Relaxed crystal structures

CaPd2In7 (I4/mmm), relaxed in r2SCAN:
{"group": "I4/mmm", "cell": {"a": 4.623, "c": 21.679}, "sites": [["Ca", "2a", 0, 0, 0], ["Pd", "4e", 0, 0, 0.1743], ["In", "2b", 0, 0, 0.5], ["In", "4d", 0, 0.5, 0.25], ["In", "8g", 0, 0.5, 0.1063]]}

Ca2Pd3Al (R-3m), relaxed in r2SCAN:
{"group": "R-3m", "cell": {"a": 5.668, "c": 12.194}, "sites": [["Ca", "6c", 0, 0, 0.3718], ["Pd", "9d", 0.5, 0, 0.5], ["Al", "3a", 0, 0, 0]]}

Ca3Pd6Sb5 (Pmmn), relaxed in r2SCAN:
{"group": "Pmmn", "origin": 2, "cell": {"a": 4.433, "b": 13.709, "c": 9.878}, "sites": [["Ca", "2a", 0.25, 0.25, 0.2383], ["Ca", "4e", 0.25, 0.5767, 0.2433], ["Pd", "2b", 0.25, 0.75, 0.0071], ["Pd", "2b", 0.25, 0.75, 0.4996], ["Pd", "4e", 0.25, 0.0974, 0.9964], ["Pd", "4e", 0.25, 0.5564, 0.5905], ["Sb", "2a", 0.25, 0.25, 0.8293], ["Sb", "4e", 0.25, 0.1315, 0.5269], ["Sb", "4e", 0.25, 0.5778, 0.8609]]}

Ca3Pd6Sn5 (Pmmn), relaxed in r2SCAN:
{"group": "Pmmn", "origin": 2, "cell": {"a": 4.521, "b": 13.339, "c": 9.73}, "sites": [["Ca", "2a", 0.25, 0.25, 0.2316], ["Ca", "4e", 0.25, 0.5565, 0.2534], ["Pd", "2b", 0.25, 0.75, 0.0782], ["Pd", "2b", 0.25, 0.75, 0.4453], ["Pd", "4e", 0.25, 0.1242, 0.9678], ["Pd", "4e", 0.25, 0.5807, 0.6328], ["Sn", "2a", 0.25, 0.25, 0.7515], ["Sn", "4e", 0.25, 0.1122, 0.5106], ["Sn", "4e", 0.25, 0.5801, 0.9072]]}

CaPdBi2 (P4/nmm), relaxed in r2SCAN:
{"group": "P4/nmm", "origin": 2, "cell": {"a": 4.668, "c": 9.648}, "sites": [["Ca", "2c", 0.25, 0.25, 0.2361], ["Pd", "2a", 0.75, 0.25, 0], ["Bi", "2b", 0.75, 0.25, 0.5], ["Bi", "2c", 0.25, 0.25, 0.8429]]}

Ca2Pd4Ge3 (Cmce), relaxed in r2SCAN:
{"group": "Cmce", "cell": {"a": 5.694, "b": 15.198, "c": 7.478}, "sites": [["Ca", "8f", 0, 0.1037, 0.4078], ["Pd", "8e", 0.25, 0.4309, 0.25], ["Pd", "8f", 0, 0.1789, 0.0139], ["Ge", "4a", 0, 0, 0], ["Ge", "8e", 0.25, 0.2633, 0.25]]}

Ca2Pd4Ge3 (Cmcm), relaxed in r2SCAN:
{"group": "Cmcm", "cell": {"a": 5.905, "b": 10.199, "c": 11.767}, "sites": [["Ca", "4a", 0, 0, 0], ["Ca", "4c", 0, 0.4947, 0.25], ["Pd", "16h", 0.2469, 0.243, 0.1286], ["Ge", "4c", 0, 0.1019, 0.25], ["Ge", "8f", 0, 0.3749, 0.0022]]}
